Relaxed surfaces of Tl2Si4O9 (P63/m)

Miller indices refer to the conventional cell with roughly a = 6.7 Å, c = 9.6 Å. A slab's termination, or an adsorbate's site, needn't be the most stable one. Unless it was free, the lattice is the bulk crystal's, which may come from another functional.

A (0001) slab (72 O, 32 Si and 16 Tl atoms), relaxed in r2SCAN with the first 68 atoms held:
120
Lattice="6.7407 0 0 0 11.6752 0 0 0 33.467" pbc="T T F"
O 6.188 1.356 11.967
O 2.473 4.681 11.967
O 4.821 5.639 11.967
O 2.817 7.194 11.967
O 5.843 10.518 11.967
O 1.451 11.476 11.967
Tl 3.37 1.946 12.403
Tl 0 7.783 12.403
Si 0 0 12.985
Si 3.37 5.838 12.985
Tl 0 3.892 13.567
Tl 3.37 9.729 13.567
O 5.29 0.199 14.004
O 0.898 1.157 14.004
O 3.923 4.482 14.004
O 1.92 6.037 14.004
O 4.268 6.994 14.004
O 0.553 10.319 14.004
O 3.103 0.457 15.369
Si 4.728 0.811 15.369
Si 1.709 1.337 15.369
O 4.793 2.459 15.369
O 2.215 2.922 15.369
Si 3.674 3.689 15.369
O 6.473 6.295 15.369
Si 1.358 6.649 15.369
Si 5.079 7.175 15.369
O 1.423 8.296 15.369
O 5.585 8.759 15.369
Si 0.304 9.527 15.369
O 5.29 0.199 16.734
O 0.898 1.157 16.734
O 3.923 4.482 16.734
O 1.92 6.037 16.734
O 4.268 6.994 16.734
O 0.553 10.319 16.734
Tl 0 3.892 17.17
Tl 3.37 9.729 17.17
Si 0 0 17.752
Si 3.37 5.838 17.752
Tl 3.37 1.946 18.334
Tl 0 7.783 18.334
O 6.188 1.356 18.771
O 2.473 4.681 18.771
O 4.821 5.639 18.771
O 2.817 7.194 18.771
O 5.843 10.518 18.771
O 1.451 11.476 18.771
Si 6.437 2.148 20.136
O 1.156 2.916 20.136
O 5.318 3.379 20.136
Si 1.662 4.501 20.136
Si 5.383 5.026 20.136
O 0.267 5.38 20.136
Si 3.067 7.986 20.136
O 4.526 8.753 20.136
O 1.947 9.217 20.136
Si 5.032 10.338 20.136
Si 2.012 10.864 20.136
O 3.638 11.218 20.136
O 6.188 1.356 21.5
O 2.473 4.681 21.5
O 4.821 5.639 21.5
O 2.817 7.194 21.5
O 5.843 10.518 21.5
O 1.451 11.476 21.5
Tl 3.37 1.946 21.937
Tl 0 7.783 21.937
Tl 6.594 2.815 6.864
O 3.359 5.647 7.01
O 6.599 0.301 7.056
Tl 3.62 0.911 7.479
Tl 4.508 7.752 7.488
Tl 1.165 6.488 7.649
O 4.295 3.207 7.729
Si 3.751 4.643 8.192
Si 6.715 0.032 8.598
O 2.423 4.492 9.191
O 4.872 5.419 9.174
O 2.764 7.347 9.189
O 5.784 10.518 9.231
O 1.471 11.439 9.227
O 6.18 1.425 9.301
Si 1.67 4.437 10.614
Si 5.442 5.017 10.634
O 0.313 5.371 10.568
Si 2.998 8.017 10.601
O 4.496 8.738 10.625
Si 4.997 10.289 10.633
Si 2.052 10.86 10.636
O 3.652 11.234 10.583
Si 6.415 2.215 10.679
O 1.152 2.882 10.683
O 5.305 3.396 10.734
O 1.907 9.254 10.726
Si 0.04 0.131 22.418
Si 3.377 5.715 22.371
O 3.741 4.13 23.427
O 5.589 0.363 23.618
O 1.256 0.549 23.566
O 2.955 6.484 23.729
Tl 6.496 4.461 24.029
Tl 4.359 9.802 24.289
O 0.67 8.558 24.391
Si 3.49 3.477 24.923
Si 1.544 0.732 25.137
O 2.372 2.238 25.136
O 5.309 6.831 25.121
Si 5.368 1.014 25.164
O 4.906 2.645 25.156
Si 2.71 6.407 25.327
Si 6.697 7.427 25.507
O 1.08 6.201 25.569
Si 1.534 9.156 25.716
O 1.811 10.756 25.651
O 4.244 0.101 25.767
O 3.229 4.871 25.81
O 2.813 8.039 25.846
O 0.124 1.08 25.854
O 0.371 8.518 26.716

A (12-30) slab (90 O, 40 Si and 20 Tl atoms), relaxed in r2SCAN with the first 66 atoms held:
150
Lattice="9.5335 0 0 0 17.8342 0 0 0 27.6445" pbc="T T F"
O 2.383 6.507 11.44
O 5.785 2.24 11.619
O 8.515 2.24 11.619
O 1.019 11.772 11.613
O 3.748 11.772 11.613
O 7.15 7.506 11.792
O 5.785 13.208 11.9
O 8.515 13.208 11.9
Tl 5.349 5.095 11.984
Tl 8.951 5.095 11.984
O 7.15 15.521 11.96
O 7.15 10.094 12.198
Si 7.15 13.916 12.335
Si 2.383 11.749 12.443
O 5.785 17.672 12.432
O 8.515 17.672 12.432
Si 2.383 3.441 12.611
Si 0 1.274 12.719
Si 4.767 1.274 12.719
Si 7.15 16.941 12.827
O 1.019 2.71 13.006
O 3.748 2.71 13.006
Si 7.15 8.633 12.995
Si 2.383 6.466 13.103
O 2.383 10.288 13.24
O 2.383 4.861 13.478
O 1.019 7.174 13.538
O 3.748 7.174 13.538
Tl 0.582 15.286 13.454
Tl 4.185 15.286 13.454
O 2.383 12.876 13.646
O 1.019 0.308 13.819
O 3.748 0.308 13.819
O 5.785 8.61 13.825
O 8.515 8.61 13.825
O 7.15 13.875 13.998
O 5.785 1.744 14.106
O 8.515 1.744 14.106
O 7.15 4.056 14.167
Tl 5.349 11.465 14.19
Tl 8.951 11.465 14.19
O 7.15 16.463 14.405
Si 7.15 2.451 14.542
Si 2.383 0.284 14.65
O 5.785 6.207 14.639
O 8.515 6.207 14.639
Si 2.383 9.81 14.818
Si 0 7.643 14.925
Si 4.767 7.643 14.925
Si 7.15 5.476 15.033
O 1.019 9.079 15.212
O 3.748 9.079 15.212
Si 7.15 15.003 15.201
Si 2.383 12.836 15.309
O 2.383 16.658 15.446
Tl 0.582 3.822 15.661
Tl 4.185 3.822 15.661
O 2.383 11.23 15.684
O 1.019 13.543 15.745
O 3.748 13.543 15.745
O 2.383 1.411 15.853
O 1.019 6.677 16.026
O 3.748 6.677 16.026
O 5.785 14.979 16.032
O 8.515 14.979 16.032
O 7.15 2.41 16.205
O 0.991 17.225 7.176
O 3.776 17.225 7.176
Si 2.383 16.926 7.885
Tl 5.526 4.598 8.309
Tl 8.775 4.598 8.309
O 2.383 15.339 8.501
Tl 5.291 17.732 8.947
Tl 9.009 17.732 8.947
O 2.383 17.832 9.285
O 1.076 5.553 9.391
O 3.69 5.553 9.391
Tl 0.815 7.983 9.396
Tl 3.952 7.983 9.396
O 7.15 1.372 9.464
O 5.88 6.904 9.507
O 8.421 6.904 9.507
O 7.15 9.247 9.755
Si 2.383 14.725 9.954
Si 7.15 7.61 10.133
O 5.83 11.542 10.095
O 8.47 11.542 10.095
O 0.967 13.773 10.118
O 3.8 13.773 10.118
O 7.15 3.97 10.224
Si 2.383 5.31 10.264
Si 7.15 10.608 10.587
Si 7.15 2.417 10.74
Si 4.784 12.616 10.75
Si 9.517 12.616 10.75
Si 2.383 17.756 10.885
O 2.383 3.87 11.043
O 2.383 15.944 11.097
O 1.036 0.603 11.406
O 3.731 0.603 11.406
Tl 5.367 0.115 16.137
Tl 8.933 0.115 16.137
O 5.791 8.173 16.302
O 8.509 8.173 16.302
O 7.15 10.549 16.392
O 7.15 5.023 16.604
Si 7.15 8.856 16.785
Si 2.383 6.535 16.879
O 5.74 12.663 17.034
O 8.56 12.663 17.034
Si 2.383 16.019 17.04
Si 4.881 14.101 17.06
Si 9.419 14.101 17.06
Si 7.15 3.615 17.338
Si 7.15 11.861 17.385
Si 2.383 1.142 17.48
O 1.082 15.196 17.484
O 3.685 15.196 17.484
O 2.383 4.935 17.697
O 2.383 17.42 17.865
O 0.975 1.746 17.969
O 3.792 1.746 17.969
O 5.789 3.495 18.177
O 8.511 3.495 18.177
O 2.383 7.47 18.203
O 7.15 8.954 18.427
O 5.799 14.695 18.512
O 8.501 14.695 18.512
Tl 0.558 9.665 18.552
Tl 4.209 9.665 18.552
Si 7.15 15.463 18.749
O 7.15 11.501 18.932
Si 4.784 2.543 19.021
Si 9.516 2.543 19.021
O 7.15 17.009 19.131
Si 2.383 4.447 19.298
O 5.759 1.473 19.741
O 8.542 1.473 19.741
O 1.063 3.528 19.715
O 3.704 3.528 19.715
Si 7.15 10.028 19.711
Si 2.383 7.341 19.87
O 2.383 5.731 20.231
Si 7.15 0.594 20.292
O 1.032 8.031 20.34
O 3.735 8.031 20.34
O 5.789 9.895 20.518
O 8.511 9.895 20.518
Tl 5.125 8.393 22.149
Tl 9.176 8.393 22.149

A (12-30) slab (90 O, 40 Si and 20 Tl atoms), relaxed in r2SCAN with the first 66 atoms held:
150
Lattice="9.5335 0 0 0 17.8342 0 0 0 27.6445" pbc="T T F"
O 2.383 6.507 11.44
O 5.785 2.24 11.619
O 8.515 2.24 11.619
O 1.019 11.772 11.613
O 3.748 11.772 11.613
O 7.15 7.506 11.792
O 5.785 13.208 11.9
O 8.515 13.208 11.9
Tl 5.349 5.095 11.984
Tl 8.951 5.095 11.984
O 7.15 15.521 11.96
O 7.15 10.094 12.198
Si 7.15 13.916 12.335
Si 2.383 11.749 12.443
O 5.785 17.672 12.432
O 8.515 17.672 12.432
Si 2.383 3.441 12.611
Si 0 1.274 12.719
Si 4.767 1.274 12.719
Si 7.15 16.941 12.827
O 1.019 2.71 13.006
O 3.748 2.71 13.006
Si 7.15 8.633 12.995
Si 2.383 6.466 13.103
O 2.383 10.288 13.24
O 2.383 4.861 13.478
O 1.019 7.174 13.538
O 3.748 7.174 13.538
Tl 0.582 15.286 13.454
Tl 4.185 15.286 13.454
O 2.383 12.876 13.646
O 1.019 0.308 13.819
O 3.748 0.308 13.819
O 5.785 8.61 13.825
O 8.515 8.61 13.825
O 7.15 13.875 13.998
O 5.785 1.744 14.106
O 8.515 1.744 14.106
O 7.15 4.056 14.167
Tl 5.349 11.465 14.19
Tl 8.951 11.465 14.19
O 7.15 16.463 14.405
Si 7.15 2.451 14.542
Si 2.383 0.284 14.65
O 5.785 6.207 14.639
O 8.515 6.207 14.639
Si 2.383 9.81 14.818
Si 0 7.643 14.925
Si 4.767 7.643 14.925
Si 7.15 5.476 15.033
O 1.019 9.079 15.212
O 3.748 9.079 15.212
Si 7.15 15.003 15.201
Si 2.383 12.836 15.309
O 2.383 16.658 15.446
Tl 0.582 3.822 15.661
Tl 4.185 3.822 15.661
O 2.383 11.23 15.684
O 1.019 13.543 15.745
O 3.748 13.543 15.745
O 2.383 1.411 15.853
O 1.019 6.677 16.026
O 3.748 6.677 16.026
O 5.785 14.979 16.032
O 8.515 14.979 16.032
O 7.15 2.41 16.205
O 0.972 17.334 7.255
O 3.795 17.334 7.255
Si 2.383 16.987 7.93
Tl 5.538 4.615 8.404
Tl 8.763 4.615 8.404
Tl 4.891 1.092 8.537
Tl 9.409 1.092 8.537
O 2.383 15.39 8.501
O 2.383 0.063 9.32
Tl 0.784 8.053 9.326
Tl 3.983 8.053 9.326
O 1.08 5.541 9.374
O 3.687 5.541 9.374
O 7.15 1.316 9.454
O 5.874 6.864 9.53
O 8.427 6.864 9.53
O 7.15 9.226 9.756
Si 2.383 14.744 9.948
Si 7.15 7.579 10.134
O 5.828 11.536 10.096
O 8.472 11.536 10.096
O 0.974 13.777 10.114
O 3.792 13.777 10.114
O 7.15 3.918 10.193
Si 2.383 5.318 10.259
Si 7.15 10.597 10.583
Si 7.15 2.37 10.741
Si 4.782 12.62 10.748
Si 9.518 12.62 10.748
Si 2.383 17.765 10.919
O 2.383 3.873 11.041
O 2.383 15.962 11.095
O 1.038 0.628 11.418
O 3.729 0.628 11.418
Tl 5.365 0.11 16.125
Tl 8.935 0.11 16.125
O 5.792 8.172 16.301
O 8.508 8.172 16.301
O 7.15 10.55 16.392
O 7.15 5.022 16.604
Si 7.15 8.856 16.786
Si 2.383 6.536 16.88
O 5.74 12.665 17.036
O 8.56 12.665 17.036
Si 2.383 16.018 17.04
Si 4.881 14.101 17.059
Si 9.42 14.101 17.059
Si 7.15 3.615 17.337
Si 7.15 11.861 17.386
Si 2.383 1.141 17.479
O 1.082 15.195 17.484
O 3.685 15.195 17.484
O 2.383 4.935 17.696
O 2.383 17.419 17.865
O 0.975 1.745 17.969
O 3.792 1.745 17.969
O 5.79 3.494 18.178
O 8.51 3.494 18.178
O 2.383 7.471 18.203
O 7.15 8.956 18.428
O 5.799 14.699 18.513
O 8.502 14.699 18.513
Tl 0.559 9.671 18.553
Tl 4.208 9.671 18.553
Si 7.15 15.463 18.752
O 7.15 11.502 18.933
Si 4.783 2.543 19.02
Si 9.517 2.543 19.02
O 7.15 17.009 19.139
Si 2.383 4.449 19.298
O 5.759 1.473 19.741
O 8.542 1.473 19.741
O 1.063 3.528 19.715
O 3.704 3.528 19.715
Si 7.15 10.03 19.713
Si 2.383 7.343 19.871
O 2.383 5.732 20.231
Si 7.15 0.596 20.283
O 1.032 8.032 20.342
O 3.735 8.032 20.342
O 5.789 9.899 20.519
O 8.512 9.899 20.519
Tl 5.113 8.412 22.157
Tl 9.187 8.412 22.157
